Relaxed structures from a DFT study of the Al-terminated θ-CuAl2(110) / 11 atomic planes of Ta-terminated rock-salt TaN(111) / Al-terminated θ-CuAl2(110) junction

They can include metastable forms and reference structures, such as a clean host or a free molecule. Learned potentials proposed many of the starting structures, and made any amorphous part.

The stack (Al60Cu36N35Ta42), relaxed in r2SCAN under constraints:
173
Lattice="8.3129 0 0 -4.0687 7.2488 0 0 0 51" pbc="T T F"
Al 0.542 2.219 6.5
Al 4.728 4.635 6.5
Al 0.601 7.052 6.5
Cu 6.762 1.011 7.284
Cu 4.699 2.219 7.284
Cu 2.635 3.427 7.284
Cu 0.571 4.635 7.284
Cu -1.492 5.844 7.284
Cu -3.556 7.052 7.284
Al 2.606 1.011 8.069
Al -1.521 3.427 8.069
Al 2.664 5.844 8.069
Al 5.349 0.964 9.419
Al -0.137 1.059 9.419
Al 1.222 3.38 9.419
Al 4.048 3.475 9.419
Al -2.905 5.796 9.419
Al -0.079 5.891 9.419
Al 2.606 1.011 10.769
Al -1.521 3.427 10.769
Al 2.664 5.844 10.769
Cu 6.757 1.022 11.541
Cu 4.693 2.23 11.545
Cu -1.479 5.832 11.526
Cu -3.542 7.039 11.49
Cu 2.631 3.442 11.593
Cu 0.556 4.628 11.658
Al 0.535 2.201 12.194
Al 4.739 4.639 12.229
Al 0.608 7.056 12.208
Al 3.352 6.927 13.577
Al 6 2.202 13.728
Al 3.13 2.26 13.678
Al -2.19 6.993 13.658
Al 2.073 4.747 13.771
Al -0.585 4.631 13.894
Al 4.313 0.179 14.79
Al 0.228 1.749 14.751
Al 5.222 4.671 14.819
Cu -3.634 6.837 15.934
Cu 2.356 1.189 15.959
Cu -1.291 5.872 15.993
Cu -1.291 3.286 16.132
Al 6.52 0.728 16.174
Al 4.46 2.551 16.172
Al 1.393 3.436 16.153
Cu 3.33 4.845 16.249
Cu 1.103 5.799 16.234
Ta 3.745 0.247 18.037
Ta 0.536 1.297 18.027
Ta -2.854 5.205 18.049
Ta 0.013 4.38 18.328
Ta 5.997 2.235 18.393
Ta 3.003 3.185 18.392
Ta 2.611 6.372 18.357
N 2.318 1.329 19.32
N -1.223 5.914 19.293
N -3.817 6.802 19.357
N 5.361 0.45 19.526
N -0.469 2.544 19.533
N 4.838 3.706 19.543
N 1.832 4.695 19.496
Ta 4.106 1.898 20.616
Ta 1.387 2.88 20.619
Ta -1.609 4.103 20.62
Ta 3.671 5.181 20.657
Ta 0.52 5.985 20.666
Ta 7.236 0.743 20.753
Ta -2.229 7.086 20.776
N 5.972 2.308 21.843
N 3.821 0.233 21.955
N 0.605 1.38 21.951
N 3.064 3.341 21.978
N 0.145 4.229 21.995
N 5.374 5.177 21.969
N 2.356 6.268 21.985
Ta -1.133 5.794 23.037
Ta 4.313 6.77 23.046
Ta 2.445 1.444 23.072
Ta 5.581 0.589 23.218
Ta -0.643 2.552 23.313
Ta 4.787 3.543 23.337
Ta 1.852 4.604 23.397
N 0.574 6.144 24.337
N -1.681 4.152 24.426
N 3.758 5.15 24.429
N -2.239 7.049 24.444
N 4.152 1.699 24.459
N 1.276 2.698 24.462
N 7.334 0.707 24.552
Ta 6.055 2.246 25.491
Ta 3.121 3.307 25.551
Ta 0.238 4.297 25.575
Ta 2.328 6.259 25.668
Ta 3.59 0.08 25.842
Ta -2.848 5.405 25.818
Ta 0.729 1.058 25.852
N 5.549 0.579 26.903
N 2.535 1.675 26.919
N -0.551 2.622 26.894
N 4.844 3.506 26.91
N -1.007 5.469 26.937
N 4.088 6.619 26.932
N 1.936 4.543 27.045
Ta 0.671 6.107 28.14
Ta -2.243 7.013 28.114
Ta 7.386 0.865 28.223
Ta 4.236 1.669 28.233
Ta 1.204 2.746 28.267
Ta -1.793 3.972 28.267
Ta 3.805 4.953 28.27
N 3.07 3.146 29.345
N 6.076 2.157 29.392
N 0.064 4.305 29.356
N 2.548 6.399 29.362
N 3.41 0.048 29.534
N 0.817 0.936 29.595
N -2.723 5.521 29.57
Ta 5.297 0.478 30.531
Ta 4.905 3.665 30.496
Ta 1.912 4.615 30.496
Ta -0.418 2.469 30.56
Ta 2.449 1.645 30.839
Ta -0.94 5.554 30.862
Ta 4.162 6.603 30.852
Cu 4.578 2.006 32.637
Cu 6.805 1.051 32.654
Al -1.798 3.415 32.735
Al 3.45 4.3 32.717
Al 1.389 6.122 32.715
Cu 0.887 3.564 32.756
Cu 0.887 0.979 32.896
Cu -2.76 5.663 32.929
Cu 3.231 0.014 32.955
Al 2.687 2.18 34.069
Al -0.632 5.101 34.138
Al 3.596 6.672 34.1
Al 0.182 2.221 34.994
Al 5.836 2.105 35.117
Al 1.91 4.649 35.162
Al 4.781 4.593 35.212
Al -2.281 7.107 35.231
Al 0.491 7.172 35.312
Al 3.174 2.213 36.659
Al -0.935 4.652 36.694
Al 3.237 7.045 36.681
Cu -0.957 2.224 37.231
Cu 5.281 3.411 37.296
Cu 3.22 4.623 37.345
Cu 1.156 5.831 37.349
Cu 1.079 1.021 37.363
Cu -0.927 7.062 37.399
Al 5.249 1.009 38.121
Al 1.122 3.425 38.121
Al -3.006 5.841 38.121
Al -0.321 0.961 39.471
Al 2.506 1.056 39.471
Al 3.865 3.378 39.471
Al -1.621 3.473 39.471
Al -0.262 5.794 39.471
Al 2.564 5.889 39.471
Al 5.249 1.009 40.82
Al 1.122 3.425 40.82
Al -3.006 5.841 40.82
Cu 1.092 1.009 41.605
Cu -0.971 2.217 41.605
Cu 5.278 3.425 41.605
Cu 3.215 4.633 41.605
Cu 1.151 5.841 41.605
Cu -0.913 7.05 41.605
Al 3.185 2.217 42.389
Al -0.942 4.633 42.389
Al 3.244 7.05 42.389

One of the parted halves (Al32Cu19N35Ta42), relaxed in r2SCAN with the first 21 atoms held:
128
Lattice="8.3129 0 0 -4.0687 7.2488 0 0 0 51" pbc="T T F"
Al 7.057 0.963 6.5
Al 2.929 3.379 6.5
Al -1.198 5.796 6.5
Cu 2.9 0.963 7.284
Cu 0.837 2.171 7.284
Cu -1.227 3.379 7.284
Cu 5.022 4.588 7.284
Cu 2.959 5.796 7.284
Cu 0.895 7.004 7.284
Al 4.993 2.171 8.069
Al 0.866 4.588 8.069
Al -3.261 7.004 8.069
Al -0.577 2.124 9.419
Al 2.25 2.219 9.419
Al 3.609 4.54 9.419
Al -1.877 4.635 9.419
Al -0.518 6.956 9.419
Al 2.308 7.051 9.419
Al 4.993 2.171 10.769
Al 0.866 4.588 10.769
Al -3.261 7.004 10.769
Cu 2.908 0.989 11.522
Cu 0.858 2.205 11.541
Cu 4.998 4.563 11.52
Cu -1.233 3.385 11.574
Cu 2.945 5.759 11.559
Cu 0.896 7.003 11.572
Al 7.079 0.957 12.146
Al -1.226 5.813 12.147
Al 2.947 3.354 12.385
Al 1.519 0.934 13.686
Al 4.281 1.028 13.713
Al 0.109 3.292 13.737
Al 5.623 3.394 13.732
Al 1.503 5.779 13.698
Al 4.357 5.887 13.654
Al -1.275 5.784 14.709
Al 6.942 1.16 14.81
Al 2.912 3.399 15.02
Cu 2.938 6.14 15.657
Cu 2.92 0.796 15.835
Cu 0.748 4.498 15.849
Cu 4.972 4.645 15.878
Al -1.396 3.326 16.675
Al 0.908 6.822 16.783
Al -3.304 6.966 16.862
Cu -1.254 5.722 17.03
Al 1.445 2.373 17.111
Al 4.362 2.364 17.143
Cu 7.014 0.956 17.199
Cu 2.86 4.482 17.332
Ta 0.221 4.412 18.776
Ta -2.9 5.187 19.046
Ta 3.483 0.099 19.066
Ta 2.49 6.345 19.166
Ta 0.493 1.08 19.344
Ta 6.028 2.089 19.349
Ta 2.984 3.08 19.455
N -0.416 2.929 20.048
N 5.226 0.337 20.437
N 4.824 3.566 20.428
N -1.114 5.519 20.377
N 2.4 1.377 20.523
N 1.8 4.523 20.451
N 4.17 6.397 20.463
Ta -2.362 6.893 21.479
Ta 7.14 0.797 21.605
Ta -1.701 3.638 21.615
Ta 0.984 2.65 21.651
Ta 0.724 5.81 21.691
Ta 4.213 1.831 21.811
Ta 3.594 4.739 21.831
N 2.466 6.374 22.775
N 3.477 0.015 22.853
N -2.768 5.183 22.868
N 0.594 0.896 22.988
N 6 1.934 23.049
N 2.756 2.943 22.959
N -0.018 4.081 22.955
Ta 4.714 3.44 24.027
Ta 1.834 4.563 24.069
Ta 4.117 6.332 24.15
Ta 5.277 0.124 24.252
Ta 2.341 1.27 24.341
Ta -1.018 5.59 24.251
Ta -0.598 2.319 24.358
N 1.242 2.897 25.306
N 4.274 1.694 25.431
N -1.851 3.851 25.354
N 7.107 0.454 25.501
N 3.586 4.643 25.476
N -2.462 6.651 25.458
N 0.782 5.639 25.614
Ta -0.541 7.106 26.508
Ta 0.695 1.038 26.559
Ta 6.094 2.041 26.624
Ta 2.922 2.919 26.683
Ta -0.059 3.901 26.717
Ta 5.284 4.969 26.879
Ta 2.561 5.903 26.915
N 4.344 6.711 27.77
N 5.32 0.191 27.892
N -1.005 5.42 27.929
N 2.385 1.126 28.024
N 4.662 3.071 28.021
N 1.713 4.165 28.032
N -0.523 2.155 28.052
Ta -1.821 3.644 29.064
Ta 7.148 0.382 29.212
Ta -2.396 6.471 29.205
Ta 3.54 4.618 29.286
Ta 0.853 5.728 29.304
Ta 4.155 1.381 29.374
Ta 1.115 2.518 29.395
N 6.022 1.917 30.353
N -0.042 3.937 30.449
N 0.692 0.725 30.463
N 2.997 2.867 30.453
N -0.561 6.796 30.451
N 5.269 4.74 30.551
N 2.224 5.447 30.933
Ta 5.478 0.122 31.5
Ta 4.12 6.342 31.502
Ta 2.497 0.992 31.645
Ta -1.25 5.105 31.61
Ta -0.574 2.097 31.657
Ta 4.796 3.039 31.731
Ta 1.901 3.785 31.978

One of the parted halves (Al30Cu18), relaxed in r2SCAN with the first 21 atoms held:
48
Lattice="8.3129 0 0 -4.0687 7.2488 0 0 0 51" pbc="T T F"
Al 5.148 1.345 40.115
Al 1.021 3.761 40.115
Al -3.106 6.177 40.115
Al -0.422 1.297 41.465
Al 2.405 1.392 41.465
Al 3.764 3.714 41.465
Al -1.722 3.809 41.465
Al -0.363 6.13 41.465
Al 2.463 6.225 41.465
Al 5.148 1.345 42.815
Al 1.021 3.761 42.815
Al -3.106 6.177 42.815
Cu 3.055 0.137 43.599
Cu 0.992 1.345 43.599
Cu -1.072 2.553 43.599
Cu 5.177 3.761 43.599
Cu 3.114 4.969 43.599
Cu 1.05 6.177 43.599
Al 7.212 0.137 44.383
Al 3.084 2.553 44.383
Al -1.043 4.969 44.383
Al 5.147 1.344 34.62
Al 1.02 3.76 34.618
Al -3.107 6.177 34.621
Cu 3.055 0.136 35.122
Cu 0.991 1.344 35.122
Cu -1.073 2.552 35.122
Cu 5.177 3.76 35.121
Cu 3.113 4.968 35.121
Cu 1.05 6.176 35.121
Al 7.211 0.136 35.833
Al 3.083 2.553 35.834
Al -1.042 4.968 35.834
Al 1.653 0.108 37.246
Al 4.457 0.165 37.245
Al 5.839 2.525 37.246
Al 0.33 2.581 37.245
Al 1.712 4.941 37.245
Al 4.515 4.997 37.245
Al 7.212 0.137 38.569
Al 3.084 2.553 38.569
Al -1.042 4.969 38.57
Cu 3.055 0.137 39.354
Cu 0.992 1.345 39.355
Cu -1.072 2.553 39.355
Cu 5.177 3.761 39.354
Cu 3.114 4.969 39.354
Cu 1.05 6.178 39.354
